Relaxed surfaces of Be2SiO4 (I-42d)

Miller indices refer to the conventional cell with roughly a = 6.1 Å, c = 6.1 Å. A slab's termination, or an adsorbate's site, needn't be the most stable one. Unless it was free, the lattice is the bulk crystal's, which may come from another functional.

A (110) slab (12 Be, 24 O and 6 Si atoms), relaxed in r2SCAN:
42
Lattice="5.2829 0 0 -1.8546 4.9466 0 0 0 26.744" pbc="T T F"
O 2.122 4.575 6.94
O -0.526 4.827 7.036
Be 0.781 4.309 7.495
Si 3.394 4.874 7.817
O -0.297 1.412 8.626
Be 3.616 2.179 8.832
O 0.888 3.711 9.065
O 3.532 3.723 9.072
O 2.331 1.358 9.28
Be 0.875 2.159 9.495
Si 0.783 4.923 10.132
Be 3.443 4.053 10.663
O 4.064 0.177 10.917
O 0.536 2.166 11.18
O -0.408 4.663 11.221
O 3.142 2.631 11.477
Be 4.391 1.561 11.745
Si 1.716 2.476 12.274
Be -0.09 4.648 12.845
O 1.355 3.858 13.081
O 1.858 1.264 13.372
O 4.5 1.264 13.372
O -1.286 3.858 13.663
Be 2.552 4.648 13.899
Si -0.925 2.476 14.47
Be 1.75 1.561 14.999
O 0.5 2.631 15.267
O 2.233 4.663 15.523
O 3.178 2.166 15.564
O 1.423 0.177 15.827
Be 0.802 4.053 16.081
Si 3.424 4.923 16.611
Be 3.516 2.159 17.249
O -0.31 1.358 17.464
O 0.891 3.723 17.672
O 3.53 3.711 17.679
Be 0.974 2.179 17.912
O 2.344 1.412 18.118
Si 0.752 4.874 18.927
Be 3.422 4.309 19.249
O 2.116 4.827 19.708
O -0.519 4.575 19.804

A (110) slab (12 Be, 24 O and 6 Si atoms), relaxed in r2SCAN with the first 16 atoms held:
42
Lattice="5.2829 0 0 -1.8546 4.9466 0 0 0 26.1975" pbc="T T F"
Si -0.927 2.473 10.653
Be 1.737 1.542 11.202
O 0.492 2.618 11.46
O 3.164 2.17 11.738
O 2.237 4.644 11.74
O 1.42 0.145 12.018
Be 0.809 4.016 12.276
Si 0 0 12.824
Be 3.476 2.167 13.373
O -0.363 1.38 13.631
O 0.921 3.725 13.911
O 3.563 3.725 13.909
O 2.279 1.38 14.189
Be 0.835 2.167 14.447
Si 2.641 0 14.995
Be 3.451 4.016 15.544
Be 3.555 3.935 7.145
O 4.684 0.221 7.156
O 3.038 2.477 7.534
O 0.314 2.593 7.515
O -0.171 4.021 7.453
Be 4.333 1.455 7.877
Si 1.721 2.526 8.467
Be -0.012 4.584 9.047
O 1.443 3.872 9.34
O 1.789 1.23 9.465
O 4.449 1.263 9.585
O -1.26 3.855 9.848
Be 2.6 4.675 10.107
O 4.059 0.154 15.817
O 0.523 2.179 16.067
O -0.398 4.62 16.083
O 3.124 2.651 16.36
Be 4.372 1.596 16.574
Si 1.708 2.402 17.183
Be -0.046 4.637 17.77
O 1.369 3.792 18.039
O 1.934 1.195 18.191
O 4.533 1.262 18.2
Be 2.652 4.645 18.369
O -1.303 3.84 18.611
Si 4.046 2.329 19.407
